Relaxed structures: P63/mmc MgMoN2(0001) on Pnnm RuSb2(010)

8 cells of MgMoN2(0001) on 3 of RuSb2(010), with [1-210] along [100]; the film is strained by +2.5% and −4.6% in the plane and +0.6% along its normal. The learned potential PET-MAD placed the film on the substrate, for up to three pairs of terminations. DFT then relaxed up to 6 Å on each side of the interface, with the rest of the substrate held and the rest of the film rigid, and the same atoms of each slab alone.

The interface (40 Mg, 40 Mo, 80 N, 21 Ru and 42 Sb atoms), relaxed in r2SCAN+rVV10:
223
Lattice="0 5.9599 0 -9.6037 0 0 0 0 64" pbc="T T F"
Sb -8.004 4.1 6.985
Sb -4.803 4.1 6.985
Sb -1.602 4.1 6.985
Ru -9.602 5.875 8.123
Ru -6.401 5.875 8.123
Ru -3.2 5.875 8.123
Sb -8 1.877 8.9
Sb -4.799 1.877 8.9
Sb -1.598 1.877 8.9
Sb -6.404 4.862 10.427
Sb -3.203 4.862 10.427
Sb -0.002 4.862 10.427
Ru -8.006 2.97 11.342
Ru -4.805 2.97 11.342
Ru -1.604 2.97 11.342
Sb -6.403 1.085 12.294
Sb -3.201 1.085 12.294
Sb 0 1.085 12.294
Sb -8.003 4.065 13.746
Sb -4.802 4.065 13.746
Sb -1.601 4.065 13.746
Ru -6.403 0 14.694
Ru -3.201 0 14.694
Ru 0 0 14.694
Sb -8.003 1.895 15.642
Sb -4.802 1.895 15.642
Sb -1.601 1.895 15.642
Sb -6.403 4.875 17.094
Sb -3.201 4.875 17.094
Sb 0 4.875 17.094
Ru -8.003 2.98 18.042
Ru -4.802 2.98 18.042
Ru -1.601 2.98 18.042
Sb -6.403 1.085 18.99
Sb -3.201 1.085 18.99
Sb 0 1.085 18.99
Sb -8.003 4.065 20.443
Sb -4.802 4.065 20.443
Sb -1.601 4.065 20.443
Ru -6.403 0 21.391
Ru -3.201 0 21.391
Ru 0 0 21.391
Sb -8.003 1.895 22.338
Sb -4.802 1.895 22.338
Sb -1.601 1.895 22.338
Sb -6.403 4.875 23.791
Sb -3.201 4.875 23.791
Sb 0 4.875 23.791
Ru -8.007 3.001 24.728
Ru -4.778 2.982 24.749
Ru -1.608 2.994 24.733
Sb -6.376 1.1 25.629
Sb -0.015 1.116 25.649
Sb -3.195 1.087 25.709
Sb -1.609 4.118 27.119
Sb -8.003 4.176 27.052
Sb -4.751 4.023 27.202
Ru -6.325 0.021 27.913
Ru -0.048 0.085 27.971
Ru -3.179 0.05 28.1
Sb -7.927 1.899 28.744
Sb -1.613 1.978 29.027
Sb -4.804 1.813 29.159
Mg -4.454 4.249 31.013
Mg -2.057 5.705 31.019
Mg -9.254 1.265 31.133
Mg -6.875 2.762 31.141
N -1.292 1.224 32.303
N -8.507 2.749 32.318
N -3.704 2.802 32.349
N -6.087 4.245 32.258
N -3.69 5.709 32.269
N -6.113 1.301 32.365
N -1.303 4.283 32.352
N -8.509 5.768 32.359
Mo -2.914 1.283 33.51
Mo -0.516 2.774 33.533
Mo -7.714 4.272 33.522
Mo -5.312 5.762 33.504
Mo -7.708 1.265 33.599
Mo -5.299 2.752 33.571
Mo -2.897 4.241 33.567
Mo -0.501 5.729 33.591
N -1.316 1.28 34.84
N -8.513 2.777 34.847
N -6.105 4.267 34.821
N -3.712 5.753 34.823
N -6.095 1.263 34.868
N -3.698 2.751 34.861
N -1.303 4.239 34.87
N -8.5 5.731 34.875
Mg -9.296 1.276 36.174
Mg -4.484 1.268 36.171
Mg -6.89 2.767 36.169
Mg -2.088 2.757 36.175
Mg -9.29 4.248 36.179
Mg -4.49 4.256 36.161
Mg -6.884 5.739 36.175
Mg -2.094 5.745 36.167
N -7.681 1.272 37.535
N -2.879 1.272 37.535
N -5.28 2.761 37.535
N -0.478 2.761 37.535
N -7.681 4.252 37.535
N -2.879 4.252 37.535
N -5.28 5.741 37.535
N -0.478 5.741 37.535
Mo -6.08 1.274 38.832
Mo -1.278 1.274 38.832
Mo -8.481 2.764 38.832
Mo -3.679 2.764 38.832
Mo -6.08 4.254 38.832
Mo -1.278 4.254 38.832
Mo -8.481 5.744 38.832
Mo -3.679 5.744 38.832
N -7.679 1.274 40.129
N -2.877 1.274 40.129
N -5.278 2.764 40.129
N -0.476 2.764 40.129
N -7.679 4.254 40.129
N -2.877 4.254 40.129
N -5.278 5.744 40.129
N -0.476 5.744 40.129
Mg -9.292 1.274 41.474
Mg -4.49 1.274 41.474
Mg -6.891 2.764 41.474
Mg -2.089 2.764 41.474
Mg -9.292 4.254 41.474
Mg -4.49 4.254 41.474
Mg -6.891 5.744 41.474
Mg -2.089 5.744 41.474
N -6.103 1.273 42.82
N -1.301 1.273 42.82
N -8.504 2.763 42.82
N -3.702 2.763 42.82
N -6.103 4.253 42.82
N -1.301 4.253 42.82
N -8.504 5.743 42.82
N -3.702 5.743 42.82
Mo -7.703 1.272 44.118
Mo -2.901 1.272 44.118
Mo -5.302 2.762 44.118
Mo -0.5 2.762 44.118
Mo -7.703 4.252 44.118
Mo -2.901 4.252 44.118
Mo -5.302 5.742 44.118
Mo -0.5 5.742 44.118
N -6.104 1.272 45.415
N -1.302 1.272 45.415
N -8.505 2.762 45.415
N -3.703 2.762 45.415
N -6.104 4.252 45.415
N -1.302 4.252 45.415
N -8.505 5.742 45.415
N -3.703 5.742 45.415
Mg -9.293 1.271 46.761
Mg -4.492 1.271 46.761
Mg -6.892 2.761 46.761
Mg -2.091 2.761 46.761
Mg -9.293 4.251 46.761
Mg -4.492 4.251 46.761
Mg -6.892 5.741 46.761
Mg -2.091 5.741 46.761
N -7.681 1.272 48.106
N -2.879 1.272 48.106
N -5.28 2.761 48.106
N -0.478 2.761 48.106
N -7.681 4.252 48.106
N -2.879 4.252 48.106
N -5.28 5.741 48.106
N -0.478 5.741 48.106
Mo -6.08 1.274 49.403
Mo -1.278 1.274 49.403
Mo -8.481 2.764 49.403
Mo -3.679 2.764 49.403
Mo -6.08 4.254 49.403
Mo -1.278 4.254 49.403
Mo -8.481 5.744 49.403
Mo -3.679 5.744 49.403
N -7.679 1.274 50.701
N -2.877 1.274 50.701
N -5.278 2.764 50.701
N -0.476 2.764 50.701
N -7.679 4.254 50.701
N -2.877 4.254 50.701
N -5.278 5.744 50.701
N -0.476 5.744 50.701
Mg -9.288 1.269 52.051
Mg -4.492 1.278 52.056
Mg -6.887 2.759 52.051
Mg -2.091 2.768 52.056
Mg -4.486 4.249 52.051
Mg -9.293 4.258 52.056
Mg -6.893 5.748 52.056
Mg -2.086 5.739 52.051
N -6.112 1.289 53.4
N -1.299 1.261 53.358
N -8.502 2.751 53.358
N -3.711 2.779 53.4
N -6.101 4.241 53.358
N -1.31 4.269 53.4
N -3.7 5.731 53.358
N -8.513 5.759 53.4
Mo -2.904 1.262 54.641
Mo -0.503 2.752 54.641
Mo -7.705 4.242 54.641
Mo -5.305 5.732 54.641
Mo -7.711 1.291 54.716
Mo -5.31 2.781 54.716
Mo -2.909 4.271 54.716
Mo -0.508 5.761 54.716
N -1.308 1.288 55.891
N -8.511 2.778 55.891
N -6.11 4.268 55.891
N -3.709 5.758 55.891
N -6.092 1.26 55.958
N -3.691 2.75 55.958
N -1.29 4.24 55.958
N -8.493 5.73 55.958
Mg -4.433 1.247 57.149
Mg -2.032 2.737 57.149
Mg -9.235 4.227 57.149
Mg -6.834 5.717 57.149

The strained slab of P63/mmc MgMoN2(0001) alone (40 Mg, 40 Mo and 80 N atoms), relaxed in r2SCAN+rVV10:
160
Lattice="0 5.9599 0 -9.6037 0 0 0 0 40.32" pbc="T T F"
Mg -9.235 1.236 7.163
Mg -6.834 2.726 7.163
Mg -4.433 4.216 7.163
Mg -2.032 5.706 7.163
N -1.281 1.235 8.316
N -8.484 2.725 8.316
N -6.083 4.215 8.316
N -3.682 5.705 8.316
N -6.103 1.292 8.389
N -3.702 2.782 8.389
N -1.301 4.272 8.389
N -8.504 5.762 8.389
Mo -7.695 1.256 9.628
Mo -2.904 1.281 9.553
Mo -5.294 2.746 9.628
Mo -0.503 2.771 9.553
Mo -2.893 4.236 9.628
Mo -7.705 4.261 9.553
Mo -0.492 5.726 9.628
Mo -5.305 5.751 9.553
N -6.088 1.252 10.91
N -1.301 1.28 10.874
N -3.687 2.742 10.91
N -8.504 2.771 10.874
N -1.286 4.232 10.91
N -6.103 4.261 10.874
N -8.489 5.722 10.91
N -3.702 5.75 10.874
Mg -9.286 1.27 12.22
Mg -4.477 1.262 12.227
Mg -6.885 2.76 12.22
Mg -2.076 2.752 12.227
Mg -9.279 4.242 12.227
Mg -4.484 4.25 12.22
Mg -6.878 5.731 12.227
Mg -2.083 5.74 12.22
N -7.671 1.266 13.576
N -2.869 1.266 13.576
N -5.27 2.756 13.576
N -0.469 2.756 13.576
N -7.671 4.246 13.576
N -2.869 4.246 13.576
N -5.27 5.736 13.576
N -0.469 5.736 13.576
Mo -6.071 1.268 14.874
Mo -1.269 1.268 14.874
Mo -8.471 2.758 14.874
Mo -3.67 2.758 14.874
Mo -6.071 4.248 14.874
Mo -1.269 4.248 14.874
Mo -8.471 5.738 14.874
Mo -3.67 5.738 14.874
N -7.669 1.268 16.171
N -2.868 1.268 16.171
N -5.269 2.759 16.171
N -0.467 2.759 16.171
N -7.669 4.248 16.171
N -2.868 4.248 16.171
N -5.269 5.738 16.171
N -0.467 5.738 16.171
Mg -9.282 1.268 17.516
Mg -4.48 1.268 17.516
Mg -6.881 2.758 17.516
Mg -2.079 2.758 17.516
Mg -9.282 4.248 17.516
Mg -4.48 4.248 17.516
Mg -6.881 5.738 17.516
Mg -2.079 5.738 17.516
N -6.093 1.267 18.862
N -1.291 1.267 18.862
N -8.494 2.757 18.862
N -3.692 2.757 18.862
N -6.093 4.247 18.862
N -1.291 4.247 18.862
N -8.494 5.737 18.862
N -3.692 5.737 18.862
Mo -7.693 1.266 20.16
Mo -2.891 1.266 20.16
Mo -5.292 2.756 20.16
Mo -0.49 2.756 20.16
Mo -7.693 4.246 20.16
Mo -2.891 4.246 20.16
Mo -5.292 5.736 20.16
Mo -0.49 5.736 20.16
N -6.094 1.266 21.457
N -1.292 1.266 21.457
N -8.495 2.756 21.457
N -3.693 2.756 21.457
N -6.094 4.246 21.457
N -1.292 4.246 21.457
N -8.495 5.736 21.457
N -3.693 5.736 21.457
Mg -9.284 1.265 22.803
Mg -4.482 1.265 22.803
Mg -6.883 2.755 22.803
Mg -2.081 2.755 22.803
Mg -9.284 4.245 22.803
Mg -4.482 4.245 22.803
Mg -6.883 5.735 22.803
Mg -2.081 5.735 22.803
N -7.671 1.266 24.148
N -2.869 1.266 24.148
N -5.27 2.756 24.148
N -0.469 2.756 24.148
N -7.671 4.246 24.148
N -2.869 4.246 24.148
N -5.27 5.736 24.148
N -0.469 5.736 24.148
Mo -6.071 1.268 25.445
Mo -1.269 1.268 25.445
Mo -8.471 2.758 25.445
Mo -3.67 2.758 25.445
Mo -6.071 4.248 25.445
Mo -1.269 4.248 25.445
Mo -8.471 5.738 25.445
Mo -3.67 5.738 25.445
N -7.669 1.268 26.743
N -2.868 1.268 26.743
N -5.269 2.759 26.743
N -0.467 2.759 26.743
N -7.669 4.248 26.743
N -2.868 4.248 26.743
N -5.269 5.738 26.743
N -0.467 5.738 26.743
Mg -9.279 1.263 28.093
Mg -4.482 1.272 28.098
Mg -6.878 2.753 28.093
Mg -2.081 2.762 28.098
Mg -4.477 4.243 28.093
Mg -9.284 4.252 28.098
Mg -6.883 5.742 28.098
Mg -2.076 5.733 28.093
N -6.102 1.283 29.442
N -1.29 1.255 29.4
N -8.492 2.745 29.4
N -3.701 2.773 29.442
N -6.091 4.235 29.4
N -1.3 4.263 29.442
N -3.691 5.725 29.4
N -8.503 5.753 29.442
Mo -2.894 1.256 30.683
Mo -0.493 2.746 30.683
Mo -7.696 4.236 30.683
Mo -5.295 5.726 30.683
Mo -7.701 1.286 30.758
Mo -5.3 2.776 30.758
Mo -2.899 4.266 30.758
Mo -0.498 5.755 30.758
N -1.298 1.282 31.933
N -8.501 2.772 31.933
N -6.1 4.262 31.933
N -3.699 5.752 31.933
N -6.082 1.255 32
N -3.681 2.745 32
N -1.28 4.235 32
N -8.483 5.724 32
Mg -4.424 1.242 33.191
Mg -2.023 2.732 33.191
Mg -9.225 4.222 33.191
Mg -6.824 5.712 33.191
